Relaxed structures: P4/mmm MnGa(001) on Fm-3m Ag(100)

1 cell of MnGa(001) on 1 of Ag(100), with [010] along [011]; the film is strained by +4.4% and +4.4% in the plane and −4.8% along its normal. The learned potential PET-MAD placed the film on the substrate, for up to three pairs of terminations. DFT then relaxed up to 6 Å on each side of the interface, with the rest of the substrate held and the rest of the film rigid, and the same atoms of each slab alone.

The interface (6 Ag, 4 Ga and 4 Mn atoms), relaxed in r2SCAN+rVV10:
14
Lattice="2.8869 0 0 0 2.8869 0 0 0 38.4" pbc="T T F"
Ag 1.441 1.445 7.081
Ag 2.885 0 9.089
Ag 1.444 1.445 11.135
Ag 0.005 0.003 13.167
Ag 1.45 1.438 15.188
Ag 0.007 2.88 17.225
Mn 1.45 1.438 19.187
Ga 0.006 2.882 20.92
Mn 1.45 1.438 22.653
Ga 0.006 2.882 24.386
Mn 1.45 1.438 26.119
Ga 0.006 2.882 27.853
Mn 1.45 1.438 29.586
Ga 0.006 2.882 31.319

The strained slab of P4/mmm MnGa(001) alone (4 Ga and 4 Mn atoms), relaxed in r2SCAN+rVV10:
8
Lattice="2.8869 0 0 0 2.8869 0 0 0 25.6" pbc="T T F"
Mn 1.45 1.438 6.789
Ga 0.006 2.882 8.48
Mn 1.45 1.438 10.202
Ga 0.006 2.882 11.933
Mn 1.45 1.438 13.667
Ga 0.006 2.882 15.4
Mn 1.45 1.438 17.133
Ga 0.006 2.882 18.866

The interface (6 Ag, 4 Ga and 4 Mn atoms), relaxed in r2SCAN+rVV10:
14
Lattice="2.8869 0 0 0 2.8869 0 0 0 38.4" pbc="T T F"
Ag 1.441 1.445 7.087
Ag 2.885 0 9.095
Ag 1.444 1.445 11.141
Ag 0 0 13.176
Ag 1.442 1.441 15.209
Ag 2.885 2.877 17.266
Ga 1.443 1.429 19.202
Mn 0 2.872 20.918
Ga 1.444 1.429 22.641
Mn 0 2.872 24.378
Ga 1.443 1.429 26.111
Mn 0 2.872 27.845
Ga 1.443 1.429 29.578
Mn 0 2.872 31.311

The strained slab of P4/mmm MnGa(001) alone (4 Ga and 4 Mn atoms), relaxed in r2SCAN+rVV10:
8
Lattice="2.8869 0 0 0 2.8869 0 0 0 25.6" pbc="T T F"
Ga 1.444 1.428 6.753
Mn 0 2.871 8.471
Ga 1.444 1.428 10.197
Mn 0 2.871 11.933
Ga 1.444 1.428 13.667
Mn 0 2.871 15.4
Ga 1.444 1.428 17.133
Mn 0 2.871 18.866
